Relaxed structures from a DFT study of an adlayer of cymene on Ru(10-15)

They can include metastable forms and reference structures, such as a clean host or a free molecule. Learned potentials proposed many of the starting structures, and made any amorphous part.

A slab (C20H28Ru100), relaxed in rev-vdW-DF2 with the first 50 atoms held:
148
Lattice="14.2115 0 0 -6.4626 11.9131 0 0 0 25" pbc="T T F"
Ru 7.378 0.919 6
Ru 6.086 3.301 6
Ru 4.793 5.684 6
Ru 3.501 8.067 6
Ru 2.208 10.449 6
Ru 0.273 0.148 6.134
Ru -1.02 2.53 6.134
Ru -2.312 4.913 6.134
Ru -3.605 7.296 6.134
Ru -4.897 9.678 6.134
Ru 4.793 1.058 6.803
Ru 3.501 3.441 6.803
Ru 2.208 5.824 6.803
Ru 0.916 8.206 6.803
Ru -0.377 10.589 6.803
Ru 11.899 0.287 6.937
Ru 10.607 2.67 6.937
Ru 9.314 5.053 6.937
Ru 8.022 7.435 6.937
Ru 6.729 9.818 6.937
Ru 2.208 1.198 7.607
Ru 0.916 3.581 7.607
Ru -0.377 5.963 7.607
Ru -1.669 8.346 7.607
Ru -2.962 10.729 7.607
Ru 9.314 0.427 7.741
Ru 8.022 2.81 7.741
Ru 6.729 5.192 7.741
Ru 5.437 7.575 7.741
Ru 4.144 9.957 7.741
Ru -0.377 1.338 8.411
Ru -1.669 3.72 8.411
Ru -2.962 6.103 8.411
Ru -4.254 8.485 8.411
Ru -5.547 10.868 8.411
Ru 6.729 0.567 8.544
Ru 5.437 2.949 8.544
Ru 4.144 5.332 8.544
Ru 2.852 7.714 8.544
Ru 1.559 10.097 8.544
Ru 11.25 1.477 9.214
Ru 9.957 3.86 9.214
Ru 8.665 6.242 9.214
Ru 7.372 8.625 9.214
Ru 6.08 11.008 9.214
Ru 4.144 0.706 9.348
Ru 2.852 3.089 9.348
Ru 1.559 5.471 9.348
Ru 0.267 7.854 9.348
Ru -1.026 10.237 9.348
Ru 8.673 1.623 10.006
Ru 7.381 4.006 10.01
Ru 6.09 6.385 10.009
Ru 4.795 8.77 10.008
Ru 3.502 11.154 10.005
Ru 1.564 0.858 10.134
Ru 0.275 3.226 10.133
Ru -1.014 5.616 10.113
Ru -2.304 8.003 10.122
Ru -3.598 10.381 10.113
Ru 6.081 1.758 10.794
Ru 4.791 4.143 10.793
Ru 3.493 6.521 10.794
Ru 2.205 8.909 10.796
Ru 0.913 11.288 10.794
Ru 9.289 8.137 10.948
Ru 13.171 0.976 10.984
Ru 11.889 3.369 10.957
Ru 10.589 5.731 10.953
Ru 8.016 10.509 10.956
Ru 3.479 1.889 11.645
Ru 2.179 4.268 11.65
Ru 0.899 6.661 11.642
Ru -0.394 9.039 11.643
Ru -1.686 11.419 11.646
Ru 10.59 1.105 11.715
Ru 9.289 3.505 11.716
Ru 7.999 5.882 11.735
Ru 6.712 8.255 11.709
Ru 5.408 10.654 11.715
Ru 0.878 2.023 12.342
Ru -0.377 4.43 12.313
Ru -1.713 6.813 12.314
Ru -2.986 9.153 12.317
Ru -4.248 11.573 12.313
Ru 7.968 1.241 12.472
Ru 6.675 3.628 12.472
Ru 5.383 5.995 12.47
Ru 4.087 8.389 12.473
Ru 2.801 10.772 12.468
Ru 10.018 6.984 13.071
Ru 5.495 1.442 13.234
Ru 12.59 2.25 13.184
Ru 4.187 3.813 13.233
Ru 11.283 4.622 13.169
Ru 2.901 6.192 13.235
Ru 1.61 8.587 13.237
Ru 8.734 9.322 13.163
Ru 0.313 10.962 13.233
Ru 7.414 11.686 13.17
H 3.148 0.168 14.357
H 0.464 5.395 14.72
H -1.248 7.304 14.714
H 4.849 9.031 14.701
H 8.645 1.962 14.773
H 5.85 7.583 15.042
H 9.807 0.646 15.114
C 10.377 4.036 15.14
C 6.92 9.463 15.148
H 1.863 2.023 15.234
C 10.654 2.637 15.191
C -1.142 3.143 15.183
H 9.337 4.359 15.234
C 6.8 10.891 15.15
C 11.998 2.189 15.294
C -1.431 4.565 15.258
C 11.433 4.989 15.342
C 5.689 8.636 15.31
C 8.197 8.863 15.256
C -4.839 9.689 15.287
C -4.945 11.111 15.329
C -6.239 11.713 15.319
C 2.769 0.044 15.417
C 9.529 1.675 15.379
H 5.807 11.289 15.372
H -0.134 2.838 15.464
C -0.275 5.512 15.544
H 8.263 7.799 15.495
H -3.882 9.222 15.514
H -3.017 6.01 15.645
C -0.67 6.984 15.602
H 0.235 7.616 15.635
H 0.12 0.816 15.694
H 12.176 1.2 15.712
H -2.186 10.376 15.653
C 2.522 1.466 15.92
H 3.476 2.016 15.951
H 4.777 0.058 16.223
C -2.542 11.281 16.169
H 9.198 1.694 16.434
H 5.353 8.683 16.363
H -1.271 7.21 16.5
H 0.87 4.108 16.808
C 0.443 5.119 16.85
H 2.085 1.469 16.932
H 1.27 5.821 17.036
H -2.838 11.013 17.197
H -0.249 5.167 17.706

A slab (C20H28Ru100), relaxed in rev-vdW-DF2 with the first 50 atoms held:
148
Lattice="14.2115 0 0 -6.4626 11.9131 0 0 0 25" pbc="T T F"
Ru 7.378 0.919 6
Ru 6.086 3.301 6
Ru 4.793 5.684 6
Ru 3.501 8.067 6
Ru 2.208 10.449 6
Ru 0.273 0.148 6.134
Ru -1.02 2.53 6.134
Ru -2.312 4.913 6.134
Ru -3.605 7.296 6.134
Ru -4.897 9.678 6.134
Ru 4.793 1.058 6.803
Ru 3.501 3.441 6.803
Ru 2.208 5.824 6.803
Ru 0.916 8.206 6.803
Ru -0.377 10.589 6.803
Ru 11.899 0.287 6.937
Ru 10.607 2.67 6.937
Ru 9.314 5.053 6.937
Ru 8.022 7.435 6.937
Ru 6.729 9.818 6.937
Ru 2.208 1.198 7.607
Ru 0.916 3.581 7.607
Ru -0.377 5.963 7.607
Ru -1.669 8.346 7.607
Ru -2.962 10.729 7.607
Ru 9.314 0.427 7.741
Ru 8.022 2.81 7.741
Ru 6.729 5.192 7.741
Ru 5.437 7.575 7.741
Ru 4.144 9.957 7.741
Ru -0.377 1.338 8.411
Ru -1.669 3.72 8.411
Ru -2.962 6.103 8.411
Ru -4.254 8.485 8.411
Ru -5.547 10.868 8.411
Ru 6.729 0.567 8.544
Ru 5.437 2.949 8.544
Ru 4.144 5.332 8.544
Ru 2.852 7.714 8.544
Ru 1.559 10.097 8.544
Ru 11.25 1.477 9.214
Ru 9.957 3.86 9.214
Ru 8.665 6.242 9.214
Ru 7.372 8.625 9.214
Ru 6.08 11.008 9.214
Ru 4.144 0.706 9.348
Ru 2.852 3.089 9.348
Ru 1.559 5.471 9.348
Ru 0.267 7.854 9.348
Ru -1.026 10.237 9.348
Ru 8.673 1.622 10.006
Ru 7.381 4.006 10.01
Ru 6.09 6.386 10.009
Ru 4.795 8.77 10.008
Ru 3.502 11.153 10.006
Ru 1.564 0.858 10.134
Ru 0.275 3.226 10.132
Ru -1.014 5.616 10.113
Ru -2.304 8.003 10.123
Ru -3.598 10.381 10.113
Ru 6.081 1.758 10.794
Ru 4.791 4.143 10.793
Ru 3.493 6.521 10.794
Ru 2.205 8.909 10.796
Ru 0.913 11.288 10.794
Ru 9.289 8.137 10.948
Ru 13.171 0.976 10.985
Ru 11.889 3.368 10.957
Ru 10.589 5.732 10.952
Ru 8.017 10.509 10.956
Ru 3.479 1.89 11.644
Ru 2.179 4.269 11.65
Ru 0.899 6.661 11.642
Ru -0.394 9.039 11.643
Ru -1.686 11.418 11.646
Ru 10.59 1.105 11.715
Ru 9.289 3.505 11.715
Ru 7.999 5.882 11.735
Ru 6.712 8.255 11.71
Ru 5.408 10.654 11.716
Ru 0.877 2.025 12.342
Ru -0.377 4.43 12.313
Ru -1.713 6.812 12.315
Ru -2.984 9.153 12.317
Ru -4.247 11.574 12.312
Ru 7.968 1.241 12.472
Ru 6.675 3.628 12.472
Ru 5.384 5.995 12.47
Ru 4.087 8.389 12.473
Ru 2.802 10.771 12.469
Ru 10.017 6.984 13.071
Ru 5.494 1.441 13.234
Ru 12.588 2.249 13.183
Ru 4.188 3.814 13.233
Ru 11.281 4.622 13.169
Ru 2.902 6.192 13.235
Ru 1.611 8.586 13.237
Ru 8.738 9.325 13.162
Ru 0.312 10.962 13.234
Ru 7.417 11.688 13.171
H 3.172 0.194 14.376
H 0.463 5.368 14.711
H -1.234 7.289 14.718
H 4.893 8.98 14.724
H 8.62 1.985 14.765
H 5.925 7.551 15.045
H 9.772 0.659 15.106
H 1.819 2.057 15.149
C 10.369 4.043 15.141
C 6.81 10.878 15.149
C 10.634 2.643 15.189
C -1.157 3.128 15.189
H 9.333 4.376 15.236
C 6.96 9.451 15.15
C 11.974 2.182 15.288
C -1.433 4.552 15.262
C 11.434 4.988 15.343
C 5.746 8.6 15.321
C 8.248 8.879 15.263
C -4.805 9.729 15.273
C -4.941 11.15 15.328
C -6.246 11.723 15.326
C 2.757 0.106 15.425
C 9.501 1.69 15.372
H 5.81 11.257 15.368
H -0.154 2.814 15.476
C -0.27 5.49 15.542
H 8.339 7.818 15.514
H -3.835 9.284 15.487
H -3.008 6.011 15.645
C -0.654 6.964 15.603
H 0.255 7.59 15.631
H 0.091 0.822 15.702
H 12.142 1.187 15.698
H -2.186 10.469 15.782
C 2.475 1.539 15.869
H 3.416 2.11 15.897
C -2.573 11.388 16.246
H 4.733 0.18 16.305
H 9.167 1.709 16.426
H 5.423 8.633 16.379
H -1.248 7.194 16.504
H 0.878 4.079 16.795
C 0.458 5.092 16.84
H 2.018 1.574 16.872
H 1.292 5.788 17.019
H -2.905 11.157 17.272
H -0.226 5.145 17.703

A slab (C30H42Ru100), relaxed in rev-vdW-DF2 with the first 50 atoms held:
172
Lattice="14.2115 0 0 -6.4626 11.9131 0 0 0 25" pbc="T T F"
Ru 7.378 0.919 6
Ru 6.086 3.301 6
Ru 4.793 5.684 6
Ru 3.501 8.067 6
Ru 2.208 10.449 6
Ru 0.273 0.148 6.134
Ru -1.02 2.53 6.134
Ru -2.312 4.913 6.134
Ru -3.605 7.296 6.134
Ru -4.897 9.678 6.134
Ru 4.793 1.058 6.803
Ru 3.501 3.441 6.803
Ru 2.208 5.824 6.803
Ru 0.916 8.206 6.803
Ru -0.377 10.589 6.803
Ru 11.899 0.287 6.937
Ru 10.607 2.67 6.937
Ru 9.314 5.053 6.937
Ru 8.022 7.435 6.937
Ru 6.729 9.818 6.937
Ru 2.208 1.198 7.607
Ru 0.916 3.581 7.607
Ru -0.377 5.963 7.607
Ru -1.669 8.346 7.607
Ru -2.962 10.729 7.607
Ru 9.314 0.427 7.741
Ru 8.022 2.81 7.741
Ru 6.729 5.192 7.741
Ru 5.437 7.575 7.741
Ru 4.144 9.957 7.741
Ru -0.377 1.338 8.411
Ru -1.669 3.72 8.411
Ru -2.962 6.103 8.411
Ru -4.254 8.485 8.411
Ru -5.547 10.868 8.411
Ru 6.729 0.567 8.544
Ru 5.437 2.949 8.544
Ru 4.144 5.332 8.544
Ru 2.852 7.714 8.544
Ru 1.559 10.097 8.544
Ru 11.25 1.477 9.214
Ru 9.957 3.86 9.214
Ru 8.665 6.242 9.214
Ru 7.372 8.625 9.214
Ru 6.08 11.008 9.214
Ru 4.144 0.706 9.348
Ru 2.852 3.089 9.348
Ru 1.559 5.471 9.348
Ru 0.267 7.854 9.348
Ru -1.026 10.237 9.348
Ru 8.67 1.618 10.016
Ru 7.372 3.998 10.031
Ru 6.097 6.399 10.029
Ru 4.818 8.78 10.02
Ru 3.521 11.147 10.021
Ru 1.556 0.856 10.123
Ru 0.27 3.229 10.124
Ru -1.018 5.617 10.115
Ru -2.31 7.999 10.122
Ru -3.605 10.38 10.106
Ru 6.062 1.762 10.807
Ru 4.789 4.133 10.795
Ru 3.487 6.511 10.777
Ru 2.197 8.915 10.77
Ru 0.902 11.304 10.79
Ru 9.293 8.117 10.925
Ru 13.167 0.985 10.978
Ru 11.897 3.366 10.956
Ru 10.589 5.738 10.951
Ru 8.01 10.494 10.955
Ru 3.457 1.889 11.595
Ru 0.888 6.647 11.637
Ru -0.408 9.037 11.639
Ru -1.696 11.414 11.64
Ru 10.586 1.117 11.717
Ru 9.28 3.5 11.716
Ru 2.183 4.257 11.654
Ru 8.022 5.857 11.718
Ru 6.694 8.228 11.843
Ru 5.405 10.644 11.87
Ru 0.879 2.02 12.341
Ru -0.376 4.432 12.317
Ru -1.723 6.808 12.325
Ru -3.001 9.174 12.336
Ru -4.272 11.571 12.319
Ru 7.981 1.237 12.473
Ru 6.695 3.637 12.482
Ru 5.396 5.994 12.487
Ru 4.065 8.403 12.46
Ru 2.767 10.802 12.451
Ru 10.016 7 13.084
Ru 8.771 9.359 13.115
Ru 7.499 11.721 13.115
Ru 12.578 2.235 13.182
Ru 11.283 4.613 13.164
Ru 2.855 6.186 13.221
Ru 1.573 8.551 13.221
Ru 0.308 10.929 13.213
Ru 4.111 3.816 13.323
Ru 5.439 1.367 13.362
C 6.201 7.99 14.003
C 5.361 10.322 14.168
H 5.999 6.916 14.303
C 5.018 8.865 14.305
H 8.604 2.197 14.538
H 4.539 10.993 14.467
C 7.5 8.405 14.599
H 2.697 0.859 14.761
C 6.648 10.748 14.786
H 0.766 4.867 14.947
H -0.659 6.982 14.857
C 3.602 1.447 14.963
H 2.345 9.408 15.039
H -0.261 10.06 15.034
H 8.091 7.613 15.086
C 7.672 9.751 15.066
H 9.517 0.829 15.241
C 10.587 2.708 15.189
C 3.433 2.872 15.172
C 5.857 2.94 15.243
C 10.502 4.129 15.184
C 9.339 1.91 15.326
C 11.85 2.067 15.255
C -1.154 2.855 15.28
H 6.78 3.531 15.3
C 4.76 0.74 15.396
H 2.441 3.239 15.448
C 4.604 3.662 15.423
C -1.244 4.287 15.382
H 9.528 4.594 15.352
C -2.513 4.911 15.355
H 3.916 7.412 15.407
H -2.603 10.731 15.357
C 5.954 1.529 15.478
H 6.602 11.557 15.533
H 11.863 1.02 15.559
H -0.218 2.373 15.57
H -2.602 5.961 15.632
C 4.262 8.451 15.592
C 0.004 5.079 15.731
H 6.896 1.089 15.801
C -0.205 6.59 15.784
H 0.769 7.094 15.904
C 3.029 9.284 15.918
C -0.593 10.426 16.041
C -1.862 11.265 15.983
H 5.434 5.551 16.062
H -4.675 9.389 16.122
H 3.66 5.44 16.199
C 8.642 10.025 16.191
H 3.293 10.312 16.218
H -5.241 11.074 16.184
H 8.861 2.126 16.299
C 4.599 4.877 16.305
H 0.247 10.951 16.522
H -0.841 6.879 16.638
H -0.772 9.496 16.604
H 6.053 7.793 16.699
H 2.447 8.829 16.734
C 5.17 8.433 16.837
H 0.815 3.529 17.088
C 0.569 4.599 17.084
H 5.521 9.449 17.078
H 8.156 9.824 17.165
H 1.487 5.158 17.326
H 3.106 0.109 17.403
H 4.704 4.583 17.368
C -2.437 11.419 17.405
H 4.611 8.055 17.709
H -2.67 10.435 17.84
H -0.163 4.782 17.888
H 4.755 0.007 18.062

A slab (C30H42Ru100), relaxed in rev-vdW-DF2 with the first 50 atoms held:
172
Lattice="14.2115 0 0 -6.4626 11.9131 0 0 0 25" pbc="T T F"
Ru 7.378 0.919 6
Ru 6.086 3.301 6
Ru 4.793 5.684 6
Ru 3.501 8.067 6
Ru 2.208 10.449 6
Ru 0.273 0.148 6.134
Ru -1.02 2.53 6.134
Ru -2.312 4.913 6.134
Ru -3.605 7.296 6.134
Ru -4.897 9.678 6.134
Ru 4.793 1.058 6.803
Ru 3.501 3.441 6.803
Ru 2.208 5.824 6.803
Ru 0.916 8.206 6.803
Ru -0.377 10.589 6.803
Ru 11.899 0.287 6.937
Ru 10.607 2.67 6.937
Ru 9.314 5.053 6.937
Ru 8.022 7.435 6.937
Ru 6.729 9.818 6.937
Ru 2.208 1.198 7.607
Ru 0.916 3.581 7.607
Ru -0.377 5.963 7.607
Ru -1.669 8.346 7.607
Ru -2.962 10.729 7.607
Ru 9.314 0.427 7.741
Ru 8.022 2.81 7.741
Ru 6.729 5.192 7.741
Ru 5.437 7.575 7.741
Ru 4.144 9.957 7.741
Ru -0.377 1.338 8.411
Ru -1.669 3.72 8.411
Ru -2.962 6.103 8.411
Ru -4.254 8.485 8.411
Ru -5.547 10.868 8.411
Ru 6.729 0.567 8.544
Ru 5.437 2.949 8.544
Ru 4.144 5.332 8.544
Ru 2.852 7.714 8.544
Ru 1.559 10.097 8.544
Ru 11.25 1.477 9.214
Ru 9.957 3.86 9.214
Ru 8.665 6.242 9.214
Ru 7.372 8.625 9.214
Ru 6.08 11.008 9.214
Ru 4.144 0.706 9.348
Ru 2.852 3.089 9.348
Ru 1.559 5.471 9.348
Ru 0.267 7.854 9.348
Ru -1.026 10.237 9.348
Ru 8.676 1.621 9.998
Ru 7.378 4.006 10.011
Ru 6.08 6.38 10.034
Ru 4.791 8.768 10.007
Ru 3.5 11.154 10.004
Ru 1.565 0.843 10.146
Ru 0.278 3.23 10.139
Ru -1.018 5.618 10.115
Ru -2.301 8 10.126
Ru -3.61 10.391 10.12
Ru 6.079 1.76 10.782
Ru 4.791 4.145 10.766
Ru 3.484 6.527 10.785
Ru 2.21 8.912 10.779
Ru 0.907 11.284 10.785
Ru 13.167 0.992 10.937
Ru 9.287 8.131 10.926
Ru 8.023 10.508 10.926
Ru 11.887 3.369 10.953
Ru 10.592 5.732 10.95
Ru 3.471 1.882 11.645
Ru 2.172 4.254 11.616
Ru -0.393 9.038 11.635
Ru -1.686 11.43 11.629
Ru 10.589 1.106 11.71
Ru 9.284 3.505 11.713
Ru 8.006 5.882 11.723
Ru 0.894 6.646 11.653
Ru 6.696 8.267 11.73
Ru 5.415 10.639 11.734
Ru 0.868 2.038 12.334
Ru -0.388 4.425 12.32
Ru -1.717 6.81 12.321
Ru -2.995 9.146 12.306
Ru 6.692 3.609 12.446
Ru 7.978 1.241 12.454
Ru 4.106 8.431 12.454
Ru 2.807 10.776 12.452
Ru -4.267 11.568 12.509
Ru 5.393 6.015 12.567
Ru 10.007 6.979 13.066
Ru 8.722 9.304 13.137
Ru 7.313 11.685 13.11
Ru 5.505 1.409 13.207
Ru 12.564 2.231 13.171
Ru 11.278 4.624 13.177
Ru 1.586 8.597 13.224
Ru 0.323 10.97 13.227
Ru 4.183 3.707 13.299
Ru 2.785 6.219 13.302
H -1.303 9.993 14.42
C 1.693 0.308 14.685
H 8.64 1.618 14.659
C 5.827 5.702 14.748
C -3.791 11.181 14.75
H 2.056 1.337 14.809
H 6.896 5.934 14.808
C 4.9 6.79 14.821
H -1.456 7.296 14.762
H 4.374 0.557 14.857
H 5.317 7.802 14.863
C 10.209 3.87 15.044
C -4.29 9.81 14.956
C 0.309 0.067 15.081
C 10.566 2.489 15.14
H 7.343 3.398 15.139
H 9.153 4.137 15.07
H 0.262 5.438 15.063
H 9.875 0.441 15.175
C -1.273 3.146 15.169
C 5.401 4.356 15.151
H 1.925 9.172 15.225
C 9.505 1.462 15.341
C 11.926 2.126 15.275
C -1.663 4.552 15.271
C 11.175 4.885 15.343
C 3.082 5.215 15.303
C 3.524 6.596 15.27
H -3.556 9.055 15.251
C 8.547 9.557 15.287
C 7.602 10.64 15.306
C 4.026 4.129 15.422
H 3.685 9.401 15.444
C -1.388 10.5 15.412
H 5.446 10.907 15.428
C -2.47 11.57 15.411
H -0.249 2.908 15.469
H -0.194 0.878 15.605
H 12.147 1.138 15.676
H 2.089 5.021 15.713
C -0.604 5.531 15.747
H 10.852 5.87 15.686
C -1.038 6.992 15.741
H -0.413 10.937 15.701
C 6.437 3.449 15.759
H 8.268 8.612 15.765
H 6.062 2.418 15.87
H -0.175 7.648 15.937
C 2.786 8.994 15.924
H 3.729 3.223 15.961
H 6.037 9.336 16.003
C 6.267 10.409 15.965
H -1.601 9.697 16.137
C 2.919 7.529 16.318
H 9.096 1.539 16.367
H 1.903 7.147 16.515
H -1.796 7.194 16.517
H 6.725 3.825 16.761
H 2.548 9.622 16.8
C 3.736 0.109 16.861
H 3.037 0.957 16.908
H 6.28 10.785 17.005
H 0.262 4.124 17.218
C -0.176 5.132 17.175
H 4.68 0.41 17.345
H -3.16 11.195 17.448
H 4.741 7.791 17.506
H 0.567 5.841 17.572
C 3.724 7.386 17.624
H -1.049 5.148 17.848
H 3.816 6.328 17.915
H 3.235 7.93 18.447

A slab (C30H42Ru100), relaxed in rev-vdW-DF2 with the first 50 atoms held:
172
Lattice="14.2115 0 0 -6.4626 11.9131 0 0 0 25" pbc="T T F"
Ru 7.378 0.919 6
Ru 6.086 3.301 6
Ru 4.793 5.684 6
Ru 3.501 8.067 6
Ru 2.208 10.449 6
Ru 0.273 0.148 6.134
Ru -1.02 2.53 6.134
Ru -2.312 4.913 6.134
Ru -3.605 7.296 6.134
Ru -4.897 9.678 6.134
Ru 4.793 1.058 6.803
Ru 3.501 3.441 6.803
Ru 2.208 5.824 6.803
Ru 0.916 8.206 6.803
Ru -0.377 10.589 6.803
Ru 11.899 0.287 6.937
Ru 10.607 2.67 6.937
Ru 9.314 5.053 6.937
Ru 8.022 7.435 6.937
Ru 6.729 9.818 6.937
Ru 2.208 1.198 7.607
Ru 0.916 3.581 7.607
Ru -0.377 5.963 7.607
Ru -1.669 8.346 7.607
Ru -2.962 10.729 7.607
Ru 9.314 0.427 7.741
Ru 8.022 2.81 7.741
Ru 6.729 5.192 7.741
Ru 5.437 7.575 7.741
Ru 4.144 9.957 7.741
Ru -0.377 1.338 8.411
Ru -1.669 3.72 8.411
Ru -2.962 6.103 8.411
Ru -4.254 8.485 8.411
Ru -5.547 10.868 8.411
Ru 6.729 0.567 8.544
Ru 5.437 2.949 8.544
Ru 4.144 5.332 8.544
Ru 2.852 7.714 8.544
Ru 1.559 10.097 8.544
Ru 11.25 1.477 9.214
Ru 9.957 3.86 9.214
Ru 8.665 6.242 9.214
Ru 7.372 8.625 9.214
Ru 6.08 11.008 9.214
Ru 4.144 0.706 9.348
Ru 2.852 3.089 9.348
Ru 1.559 5.471 9.348
Ru 0.267 7.854 9.348
Ru -1.026 10.237 9.348
Ru 8.694 1.634 10.018
Ru 7.402 4.003 10.022
Ru 6.081 6.381 10.005
Ru 4.783 8.765 10.021
Ru 3.507 11.168 10.032
Ru 1.563 0.847 10.128
Ru 0.281 3.232 10.127
Ru -1.026 5.613 10.113
Ru -2.304 8 10.129
Ru -3.61 10.389 10.133
Ru 6.076 1.761 10.778
Ru 4.777 4.149 10.793
Ru 3.496 6.528 10.767
Ru 2.205 8.895 10.806
Ru 0.9 11.275 10.778
Ru 13.169 0.981 10.935
Ru 10.592 5.742 10.949
Ru 9.297 8.123 10.924
Ru 8.007 10.519 10.921
Ru 11.873 3.359 10.959
Ru 3.477 1.885 11.646
Ru 2.186 4.275 11.646
Ru 0.874 6.641 11.606
Ru -1.702 11.409 11.644
Ru 7.987 5.904 11.721
Ru 6.685 8.251 11.72
Ru -0.4 9.02 11.659
Ru 5.426 10.622 11.725
Ru 10.566 1.094 11.861
Ru 9.263 3.504 11.869
Ru 0.877 2.051 12.325
Ru -0.389 4.419 12.329
Ru -1.705 6.786 12.337
Ru -2.996 9.131 12.322
Ru -4.288 11.554 12.443
Ru 7.949 1.238 12.463
Ru 6.662 3.663 12.458
Ru 5.402 5.992 12.461
Ru 4.099 8.385 12.513
Ru 2.804 10.76 12.467
Ru 12.629 2.232 13.104
Ru 11.337 4.62 13.116
Ru 10.003 6.951 13.09
Ru 8.69 9.312 13.105
Ru 7.357 11.715 13.129
Ru 5.449 1.425 13.231
Ru 4.184 3.789 13.213
Ru 0.25 10.957 13.221
Ru 2.898 6.136 13.305
Ru 1.523 8.553 13.333
C 10.136 1.046 14.069
C 8.977 3.237 14.112
C 8.839 1.759 14.321
H 8.061 3.8 14.399
H 3.621 11.89 14.384
C 11.352 1.668 14.675
C 10.174 3.882 14.72
H 8.571 6.71 14.737
C -3.922 11.112 14.739
H -2.839 11.257 14.815
C 1.701 0.313 14.951
H 3.285 1.796 14.974
H 1.64 2.485 14.977
C 11.336 3.075 15.031
C 3.671 8.027 14.994
H 4.706 8.402 14.989
C -4.442 9.754 14.959
H 6.145 2.107 15.069
C 0.284 0.099 15.152
H -1.479 8.671 15.157
C 2.617 8.994 15.225
C 8.382 9.52 15.247
C 7.501 10.673 15.171
H 11.937 1.011 15.334
C 3.468 6.628 15.337
H 0.01 6.807 15.275
C 1.037 7.18 15.255
H -3.708 9.002 15.252
C 2.258 1.648 15.352
H 9.989 4.738 15.383
C 2.099 6.198 15.35
H 2.904 10.035 15.396
H 7.909 0.215 15.458
H 5.541 6.034 15.51
C 1.278 8.567 15.507
H 6.472 10.529 15.519
H -0.271 0.909 15.631
C 8.139 1.288 15.62
H 0.254 10.445 15.566
H 1.844 5.191 15.695
H 6.851 8.134 15.732
C 8.684 7.035 15.804
C 6.831 1.999 15.949
H 4.379 4.766 15.958
C 4.572 5.852 16.003
C 7.896 8.319 16.045
H -0.955 3.113 16.064
C 12.25 3.55 16.142
H -1.849 4.644 16.125
H 9.751 7.146 16.057
C -1.15 8.944 16.174
C 0.272 9.495 16.16
H 7.002 3.035 16.287
H 8.285 6.206 16.413
H 2.276 1.709 16.457
H -1.84 9.703 16.573
H 9.963 0.781 16.749
H 6.274 1.466 16.735
H -1.225 8.052 16.817
C 9.051 1.385 16.859
H 9.354 2.429 17.042
H 11.828 3.263 17.125
H 4.662 6.141 17.068
C 7.898 8.664 17.545
C 0.733 9.859 17.58
H 1.736 10.31 17.578
H 7.311 9.573 17.747
H 8.516 1.03 17.754
H 8.927 8.84 17.896
H 0.034 10.574 18.042
H 7.47 7.84 18.137
H 0.767 8.957 18.211
